Relaxed structures from a DFT study of CoCl adsorbed on Co/Si-terminated CoSi(100) precovered with 15.4 Si per nm²

They can include metastable forms and reference structures, such as a clean host or a free molecule. Learned potentials proposed many of the starting structures, and made any amorphous part.

A slab (ClCo49Si66), relaxed in rev-vdW-DF2 with the first 48 atoms held:
116
Lattice="12.4992 0 0 -3.1248 9.3744 0 0 0 25" pbc="T T F"
Co 0 2.219 6
Co 6.25 2.219 6
Co 3.125 5.344 6
Co 9.374 5.344 6
Co 0 8.469 6
Co 6.25 8.469 6
Si 0.983 0 6.055
Si 7.232 0 6.055
Si 4.107 3.125 6.055
Si 10.357 3.125 6.055
Si 0.983 6.25 6.055
Si 7.232 6.25 6.055
Si 4.687 0.58 6.874
Si 10.937 0.58 6.874
Co 2.468 1.562 6.929
Co 8.718 1.562 6.929
Si 1.562 3.704 6.874
Si 7.812 3.704 6.874
Co -0.657 4.687 6.929
Co 5.593 4.687 6.929
Si -1.562 6.829 6.874
Si 4.687 6.829 6.874
Co 2.468 7.812 6.929
Co 8.718 7.812 6.929
Co 4.687 2.468 8.21
Co 10.937 2.468 8.21
Co 1.562 5.593 8.21
Co 7.812 5.593 8.21
Co -1.562 8.718 8.21
Co 4.687 8.718 8.21
Si 0.58 1.562 8.264
Si 6.829 1.562 8.264
Si 3.704 4.687 8.264
Si 9.954 4.687 8.264
Si 0.58 7.812 8.264
Si 6.829 7.812 8.264
Co 5.344 0 9.139
Co 11.594 0 9.139
Si 3.125 0.983 9.084
Si 9.374 0.983 9.084
Co 2.219 3.125 9.139
Co 8.469 3.125 9.139
Si 0 4.107 9.084
Si 6.25 4.107 9.084
Co -0.906 6.25 9.139
Co 5.344 6.25 9.139
Si 3.125 7.232 9.084
Si 9.374 7.232 9.084
Co 0.02 2.227 10.43
Co 6.238 2.204 10.44
Co 3.131 5.332 10.442
Co 9.371 5.331 10.437
Co 0.008 8.463 10.42
Co 6.252 8.455 10.416
Si 0.997 0.025 10.454
Si 4.104 3.119 10.496
Si 10.364 3.135 10.477
Si 0.992 6.248 10.483
Si 7.239 6.247 10.478
Si 4.106 9.367 10.479
Si 4.677 0.582 11.304
Si 10.939 0.587 11.265
Co 8.711 1.552 11.339
Si 1.574 3.702 11.31
Si 7.816 3.706 11.282
Co 5.606 4.689 11.348
Si -1.564 6.838 11.265
Si 4.708 6.814 11.293
Co 2.491 7.802 11.348
Co 8.732 7.841 11.325
Co 2.484 1.562 11.375
Co -0.66 4.709 11.367
Co 10.986 2.413 12.631
Co -1.547 8.711 12.615
Si 6.816 1.517 12.741
Co 4.659 2.462 12.708
Si 3.744 4.676 12.747
Co 1.592 5.564 12.705
Co 7.806 5.59 12.674
Si 0.595 7.794 12.725
Si 6.855 7.809 12.68
Co 4.727 8.649 12.664
Si 0.636 1.516 12.763
Si 9.948 4.663 12.797
Si 9.351 7.158 13.418
Si 9.344 0.925 13.454
Co 8.436 3.06 13.504
Si 6.293 4.007 13.469
Si -0.04 4.069 13.469
Si 3.146 7.146 13.48
Co 2.189 9.339 13.509
Si 3.143 0.863 13.615
Co 2.17 3.099 13.613
Co -0.98 6.292 13.576
Co 8.391 9.373 13.595
Co 5.395 6.231 13.668
Si 11.61 2.006 14.858
Si -1.356 8.302 14.873
Si 2.069 5.08 15.034
Si 5.113 8.214 15.015
Si 4.546 2.883 15.076
Si 7.707 6.048 15.067
Si 6.109 1.148 15.319
Si 9.08 4.183 15.423
Si -1.12 4.868 15.55
Si 4.398 5.162 15.473
Si 0.377 6.694 15.618
Si 2.759 8.16 15.609
Co 0.664 8.985 15.64
Si 10.192 0.285 15.732
Si 8.379 1.967 15.658
Si 8.893 8.116 15.696
Si 1.043 2.99 15.797
Si 2.879 1.63 16.131
Si 5.913 6.549 16.541
Cl 3.512 0.46 17.909

A slab (ClCo49Si66), relaxed in rev-vdW-DF2 with the first 48 atoms held:
116
Lattice="12.4992 0 0 -3.1248 9.3744 0 0 0 25" pbc="T T F"
Co 0 2.219 6
Co 6.25 2.219 6
Co 3.125 5.344 6
Co 9.374 5.344 6
Co 0 8.469 6
Co 6.25 8.469 6
Si 0.983 0 6.055
Si 7.232 0 6.055
Si 4.107 3.125 6.055
Si 10.357 3.125 6.055
Si 0.983 6.25 6.055
Si 7.232 6.25 6.055
Si 4.687 0.58 6.874
Si 10.937 0.58 6.874
Co 2.468 1.562 6.929
Co 8.718 1.562 6.929
Si 1.562 3.704 6.874
Si 7.812 3.704 6.874
Co -0.657 4.687 6.929
Co 5.593 4.687 6.929
Si -1.562 6.829 6.874
Si 4.687 6.829 6.874
Co 2.468 7.812 6.929
Co 8.718 7.812 6.929
Co 4.687 2.468 8.21
Co 10.937 2.468 8.21
Co 1.562 5.593 8.21
Co 7.812 5.593 8.21
Co -1.562 8.718 8.21
Co 4.687 8.718 8.21
Si 0.58 1.562 8.264
Si 6.829 1.562 8.264
Si 3.704 4.687 8.264
Si 9.954 4.687 8.264
Si 0.58 7.812 8.264
Si 6.829 7.812 8.264
Co 5.344 0 9.139
Co 11.594 0 9.139
Si 3.125 0.983 9.084
Si 9.374 0.983 9.084
Co 2.219 3.125 9.139
Co 8.469 3.125 9.139
Si 0 4.107 9.084
Si 6.25 4.107 9.084
Co -0.906 6.25 9.139
Co 5.344 6.25 9.139
Si 3.125 7.232 9.084
Si 9.374 7.232 9.084
Co 0.012 2.215 10.43
Co 6.247 2.216 10.431
Co 3.137 5.333 10.438
Co 9.366 5.336 10.437
Co -0.002 8.466 10.434
Co 6.253 8.455 10.423
Si 0.991 0.008 10.488
Si 4.112 3.133 10.482
Si 10.358 3.127 10.465
Si 0.991 6.255 10.48
Si 7.238 6.254 10.489
Si 4.107 9.367 10.476
Si 4.685 0.591 11.278
Si 10.943 0.566 11.273
Co 8.713 1.553 11.341
Si 1.578 3.703 11.288
Si 7.816 3.71 11.289
Co -0.652 4.697 11.321
Si 4.699 6.811 11.293
Si -1.563 6.851 11.277
Co 2.474 7.806 11.347
Co 2.472 1.581 11.376
Co 5.618 4.7 11.359
Co 8.736 7.825 11.353
Co 10.96 2.398 12.614
Co 4.72 8.638 12.647
Si 0.609 1.527 12.748
Si 6.825 1.526 12.736
Co 4.683 2.484 12.661
Si 9.941 4.643 12.733
Co 1.612 5.538 12.671
Co 7.818 5.596 12.7
Si 6.856 7.798 12.714
Co -1.564 8.718 12.706
Si 3.751 4.665 12.756
Si 0.588 7.795 12.768
Si -0.022 4.031 13.396
Si 3.158 0.901 13.495
Si 9.336 0.89 13.454
Co 8.449 3.051 13.523
Si 6.3 3.998 13.484
Co -0.947 6.207 13.498
Si 3.096 7.184 13.5
Si 9.4 7.161 13.483
Co 2.189 9.373 13.468
Co 11.511 0.002 13.636
Co 2.151 3.124 13.697
Co 5.367 6.204 13.685
Si 11.551 2.04 14.861
Si 4.513 2.767 15.041
Si 2.086 5.258 14.977
Si 4.862 8.227 14.995
Si 7.736 6.031 15.07
Si -1.458 8.921 15.141
Si 6.08 1.066 15.41
Si -1.177 4.931 15.383
Si 0.141 7.173 15.383
Si 9.057 4.127 15.509
Si 4.393 5.073 15.481
Si 8.33 1.907 15.634
Si 2.421 8.204 15.657
Si 10.181 0.326 15.764
Si 0.826 3.269 15.793
Si 8.84 8.145 15.787
Si 2.534 1.708 15.863
Si 5.881 6.612 16.436
Co 0.539 5.343 16.688
Cl -0.077 6.178 18.516

A slab (ClCo49Si66), relaxed in rev-vdW-DF2 with the first 48 atoms held:
116
Lattice="12.4992 0 0 -3.1248 9.3744 0 0 0 25" pbc="T T F"
Co 0 2.219 6
Co 6.25 2.219 6
Co 3.125 5.344 6
Co 9.374 5.344 6
Co 0 8.469 6
Co 6.25 8.469 6
Si 0.983 0 6.055
Si 7.232 0 6.055
Si 4.107 3.125 6.055
Si 10.357 3.125 6.055
Si 0.983 6.25 6.055
Si 7.232 6.25 6.055
Si 4.687 0.58 6.874
Si 10.937 0.58 6.874
Co 2.468 1.562 6.929
Co 8.718 1.562 6.929
Si 1.562 3.704 6.874
Si 7.812 3.704 6.874
Co -0.657 4.687 6.929
Co 5.593 4.687 6.929
Si -1.562 6.829 6.874
Si 4.687 6.829 6.874
Co 2.468 7.812 6.929
Co 8.718 7.812 6.929
Co 4.687 2.468 8.21
Co 10.937 2.468 8.21
Co 1.562 5.593 8.21
Co 7.812 5.593 8.21
Co -1.562 8.718 8.21
Co 4.687 8.718 8.21
Si 0.58 1.562 8.264
Si 6.829 1.562 8.264
Si 3.704 4.687 8.264
Si 9.954 4.687 8.264
Si 0.58 7.812 8.264
Si 6.829 7.812 8.264
Co 5.344 0 9.139
Co 11.594 0 9.139
Si 3.125 0.983 9.084
Si 9.374 0.983 9.084
Co 2.219 3.125 9.139
Co 8.469 3.125 9.139
Si 0 4.107 9.084
Si 6.25 4.107 9.084
Co -0.906 6.25 9.139
Co 5.344 6.25 9.139
Si 3.125 7.232 9.084
Si 9.374 7.232 9.084
Co 0.012 2.215 10.43
Co 6.247 2.216 10.431
Co 3.137 5.332 10.439
Co 9.366 5.336 10.437
Co -0.001 8.466 10.434
Co 6.253 8.455 10.422
Si 0.991 0.007 10.488
Si 4.112 3.133 10.482
Si 10.358 3.127 10.465
Si 0.99 6.255 10.481
Si 7.238 6.254 10.489
Si 4.107 9.367 10.476
Si 4.685 0.591 11.278
Si 10.943 0.566 11.273
Co 8.713 1.553 11.341
Si 1.578 3.702 11.289
Si 7.817 3.71 11.289
Co -0.652 4.697 11.321
Si 4.698 6.81 11.293
Si -1.563 6.851 11.277
Co 2.474 7.806 11.347
Co 2.472 1.581 11.376
Co 5.618 4.7 11.359
Co 8.736 7.825 11.352
Co 10.96 2.398 12.615
Co 4.72 8.637 12.647
Si 0.609 1.527 12.748
Si 6.825 1.526 12.736
Co 4.683 2.483 12.661
Si 9.942 4.643 12.733
Co 1.611 5.538 12.671
Co 7.817 5.596 12.699
Si 6.856 7.798 12.714
Co -1.564 8.717 12.705
Si 3.751 4.665 12.756
Si 0.589 7.795 12.771
Si -0.023 4.032 13.398
Si 3.159 0.901 13.494
Si 9.336 0.89 13.455
Co 8.45 3.051 13.523
Si 6.3 3.998 13.484
Co -0.948 6.208 13.496
Si 3.096 7.183 13.501
Si 9.4 7.161 13.482
Co 2.189 9.373 13.469
Co 11.511 0.001 13.635
Co 2.151 3.124 13.696
Co 5.367 6.204 13.684
Si 11.552 2.035 14.861
Si 4.513 2.763 15.041
Si 2.088 5.258 14.977
Si 4.862 8.227 14.995
Si 7.739 6.029 15.071
Si -1.457 8.918 15.139
Si 6.08 1.063 15.412
Si -1.171 4.939 15.388
Si 0.138 7.166 15.388
Si 9.063 4.127 15.509
Si 4.394 5.071 15.48
Si 8.331 1.908 15.635
Si 2.42 8.201 15.658
Si 10.18 0.324 15.764
Si 0.824 3.268 15.789
Si 8.84 8.145 15.786
Si 2.532 1.706 15.862
Si 5.882 6.61 16.434
Co 0.549 5.337 16.695
Cl -0.024 6.073 18.575

A slab (ClCo49Si66), relaxed in rev-vdW-DF2 with the first 48 atoms held:
116
Lattice="12.4992 0 0 -3.1248 9.3744 0 0 0 25" pbc="T T F"
Co 0 2.219 6
Co 6.25 2.219 6
Co 3.125 5.344 6
Co 9.374 5.344 6
Co 0 8.469 6
Co 6.25 8.469 6
Si 0.983 0 6.055
Si 7.232 0 6.055
Si 4.107 3.125 6.055
Si 10.357 3.125 6.055
Si 0.983 6.25 6.055
Si 7.232 6.25 6.055
Si 4.687 0.58 6.874
Si 10.937 0.58 6.874
Co 2.468 1.562 6.929
Co 8.718 1.562 6.929
Si 1.562 3.704 6.874
Si 7.812 3.704 6.874
Co -0.657 4.687 6.929
Co 5.593 4.687 6.929
Si -1.562 6.829 6.874
Si 4.687 6.829 6.874
Co 2.468 7.812 6.929
Co 8.718 7.812 6.929
Co 4.687 2.468 8.21
Co 10.937 2.468 8.21
Co 1.562 5.593 8.21
Co 7.812 5.593 8.21
Co -1.562 8.718 8.21
Co 4.687 8.718 8.21
Si 0.58 1.562 8.264
Si 6.829 1.562 8.264
Si 3.704 4.687 8.264
Si 9.954 4.687 8.264
Si 0.58 7.812 8.264
Si 6.829 7.812 8.264
Co 5.344 0 9.139
Co 11.594 0 9.139
Si 3.125 0.983 9.084
Si 9.374 0.983 9.084
Co 2.219 3.125 9.139
Co 8.469 3.125 9.139
Si 0 4.107 9.084
Si 6.25 4.107 9.084
Co -0.906 6.25 9.139
Co 5.344 6.25 9.139
Si 3.125 7.232 9.084
Si 9.374 7.232 9.084
Co 0 2.204 10.42
Co 6.256 2.22 10.425
Co 3.141 5.339 10.428
Co 9.368 5.34 10.441
Co 0.008 8.462 10.44
Co 6.252 8.454 10.435
Si 4.118 3.131 10.466
Si 10.357 3.131 10.47
Si 0.99 6.259 10.476
Si 7.237 6.256 10.493
Si -2.134 9.372 10.481
Si 4.109 9.368 10.479
Si 4.699 0.58 11.278
Si 10.94 0.574 11.279
Co 2.481 1.581 11.349
Co 8.721 1.558 11.339
Si 1.554 3.7 11.268
Si 7.823 3.715 11.291
Co -0.661 4.694 11.329
Si -1.56 6.842 11.283
Si 4.695 6.813 11.312
Co 5.616 4.695 11.375
Co 2.485 7.802 11.366
Co 8.725 7.83 11.37
Co 10.956 2.417 12.639
Co 4.699 2.45 12.648
Co 1.618 5.535 12.628
Si 0.59 1.54 12.692
Si 6.835 1.535 12.739
Si 3.742 4.633 12.7
Co 7.807 5.596 12.703
Si 6.852 7.805 12.733
Co -1.563 8.714 12.671
Co 4.711 8.657 12.669
Si 9.953 4.656 12.774
Si 0.607 7.778 12.8
Si 3.137 0.888 13.448
Si 9.337 0.93 13.467
Co 8.445 3.071 13.536
Si 6.304 3.987 13.498
Si -0.042 4.087 13.452
Co -0.922 6.226 13.499
Si 9.406 7.144 13.503
Si 3.087 7.191 13.545
Co 2.185 9.363 13.514
Co 2.115 3.098 13.6
Co 11.573 0.01 13.686
Co 5.35 6.21 13.711
Si 11.5 2.043 14.882
Si 2.309 5.051 14.858
Si 4.654 2.321 15.005
Si 4.929 8.359 15.008
Si 7.703 6.043 15.06
Si -1.764 9.13 15.052
Si 9.186 4.225 15.445
Si -0.282 7.335 15.445
Si 4.921 4.653 15.522
Si -1.053 5.122 15.615
Si 10.057 0.238 15.743
Si 6.279 0.747 15.678
Si 2.439 1.78 15.748
Si 8.427 2.033 15.725
Co 3.693 6.56 15.682
Si 1.987 8.118 15.71
Si 0.768 3.442 15.785
Si 8.741 8.111 15.901
Si 5.907 6.551 16.611
Cl 2.803 6.971 17.743
